Relaxed structures: Fe6NiGaN2

One point defect at a time was put into Fe6NiGaN2: Ni vacancy; Ni-on-Ga antisite. The perfect cell has 40 atoms. Its lattice was held, and the atoms relaxed.

Fe6NiGaN2 (Fm-3m), spin-polarized, relaxed in r2SCAN (our DFT code):
{"group": "Fm-3m", "cell": {"a": 7.563}, "sites": [["Fe", "24d", 0, 0.25, 0.25], ["Ga", "4b", 0, 0, 0.5], ["N", "8c", 0.25, 0.25, 0.25], ["Ni", "4a", 0, 0, 0]]}

Fe6NiGaN2 (Fm-3m), spin-polarized, relaxed in PBEsol (VASP):
{"group": "Fm-3m", "cell": {"a": 7.389}, "sites": [["Fe", "24d", 0, 0.25, 0.25], ["Ga", "4b", 0, 0, 0.5], ["N", "8c", 0.25, 0.25, 0.25], ["Ni", "4a", 0, 0, 0]]}

Fe6NiGaN2 (Fm-3m), spin-polarized, relaxed in LDA (our DFT code):
{"group": "Fm-3m", "cell": {"a": 7.277}, "sites": [["Fe", "24d", 0, 0.25, 0.25], ["Ga", "4b", 0, 0, 0.5], ["N", "8c", 0.25, 0.25, 0.25], ["Ni", "4a", 0, 0, 0]]}

Fe6NiGaN2 (Fm-3m), spin-polarized, relaxed in r2SCAN+rVV10 (our DFT code):
{"group": "Fm-3m", "cell": {"a": 7.539}, "sites": [["Fe", "24d", 0, 0.25, 0.25], ["Ga", "4b", 0, 0, 0.5], ["N", "8c", 0.25, 0.25, 0.25], ["Ni", "4a", 0, 0, 0]]}

A neutral Ni vacancy in Fe6NiGaN2 (Fm-3m), 40-atom cell, spin-polarized, relaxed in r2SCAN (our DFT code):
{"group": "Pm-3m", "cell": {"a": 7.563}, "sites": [["Fe", "12i", 0, 0.2579, 0.2579], ["Fe", "12j", 0.2525, 0.2525, 0.5], ["Ga", "1b", 0.5, 0.5, 0.5], ["Ga", "3d", 0, 0, 0.5], ["N", "8g", 0.2468, 0.2468, 0.2468], ["Ni", "3c", 0, 0.5, 0.5]]}

A neutral Ni vacancy in Fe6NiGaN2 (Fm-3m), 40-atom cell, spin-polarized, relaxed in PBEsol (VASP):
{"group": "Pm-3m", "cell": {"a": 7.389}, "sites": [["Fe", "12i", 0, 0.262, 0.262], ["Fe", "12j", 0.2515, 0.2515, 0.5], ["Ga", "1b", 0.5, 0.5, 0.5], ["Ga", "3d", 0, 0, 0.5], ["N", "8g", 0.2478, 0.2478, 0.2478], ["Ni", "3c", 0, 0.5, 0.5]]}

A neutral Ni vacancy in Fe6NiGaN2 (Fm-3m), 40-atom cell, spin-polarized, relaxed in LDA (our DFT code):
{"group": "Pm-3m", "cell": {"a": 7.277}, "sites": [["Fe", "12i", 0, 0.2617, 0.2617], ["Fe", "12j", 0.2507, 0.2507, 0.5], ["Ga", "1b", 0.5, 0.5, 0.5], ["Ga", "3d", 0, 0, 0.5], ["N", "8g", 0.2478, 0.2478, 0.2478], ["Ni", "3c", 0, 0.5, 0.5]]}

A neutral Ni vacancy in Fe6NiGaN2 (Fm-3m), 40-atom cell, spin-polarized, relaxed in r2SCAN+rVV10 (our DFT code):
{"group": "Pm-3m", "cell": {"a": 7.539}, "sites": [["Fe", "12i", 0, 0.2575, 0.2575], ["Fe", "12j", 0.2524, 0.2524, 0.5], ["Ga", "1b", 0.5, 0.5, 0.5], ["Ga", "3d", 0, 0, 0.5], ["N", "8g", 0.2469, 0.2469, 0.2469], ["Ni", "3c", 0, 0.5, 0.5]]}

A neutral Ni-on-Ga antisite in Fe6NiGaN2 (Fm-3m), 40-atom cell, spin-polarized, relaxed in r2SCAN (our DFT code):
{"group": "Pm-3m", "cell": {"a": 7.563}, "sites": [["Fe", "12i", 0, 0.2493, 0.2493], ["Fe", "12j", 0.2519, 0.2519, 0.5], ["Ga", "3d", 0, 0, 0.5], ["N", "8g", 0.2505, 0.2505, 0.2505], ["Ni", "1a", 0, 0, 0], ["Ni", "1b", 0.5, 0.5, 0.5], ["Ni", "3c", 0, 0.5, 0.5]]}

A neutral Ni-on-Ga antisite in Fe6NiGaN2 (Fm-3m), 40-atom cell, spin-polarized, relaxed in PBEsol (VASP):
{"group": "Pm-3m", "cell": {"a": 7.389}, "sites": [["Fe", "12i", 0, 0.2471, 0.2471], ["Fe", "12j", 0.2529, 0.2529, 0.5], ["Ga", "3d", 0, 0, 0.5], ["N", "8g", 0.2501, 0.2501, 0.2501], ["Ni", "1a", 0, 0, 0], ["Ni", "1b", 0.5, 0.5, 0.5], ["Ni", "3c", 0, 0.5, 0.5]]}

A neutral Ni-on-Ga antisite in Fe6NiGaN2 (Fm-3m), 40-atom cell, spin-polarized, relaxed in LDA (our DFT code):
{"group": "Pm-3m", "cell": {"a": 7.277}, "sites": [["Fe", "12i", 0, 0.2486, 0.2486], ["Fe", "12j", 0.2523, 0.2523, 0.5], ["Ga", "3d", 0, 0, 0.5], ["N", "8g", 0.2502, 0.2502, 0.2502], ["Ni", "1a", 0, 0, 0], ["Ni", "1b", 0.5, 0.5, 0.5], ["Ni", "3c", 0, 0.5, 0.5]]}

A neutral Ni-on-Ga antisite in Fe6NiGaN2 (Fm-3m), 40-atom cell, spin-polarized, relaxed in r2SCAN+rVV10 (our DFT code):
{"group": "Pm-3m", "cell": {"a": 7.539}, "sites": [["Fe", "12i", 0, 0.2495, 0.2495], ["Fe", "12j", 0.252, 0.252, 0.5], ["Ga", "3d", 0, 0, 0.5], ["N", "8g", 0.2505, 0.2505, 0.2505], ["Ni", "1a", 0, 0, 0], ["Ni", "1b", 0.5, 0.5, 0.5], ["Ni", "3c", 0, 0.5, 0.5]]}
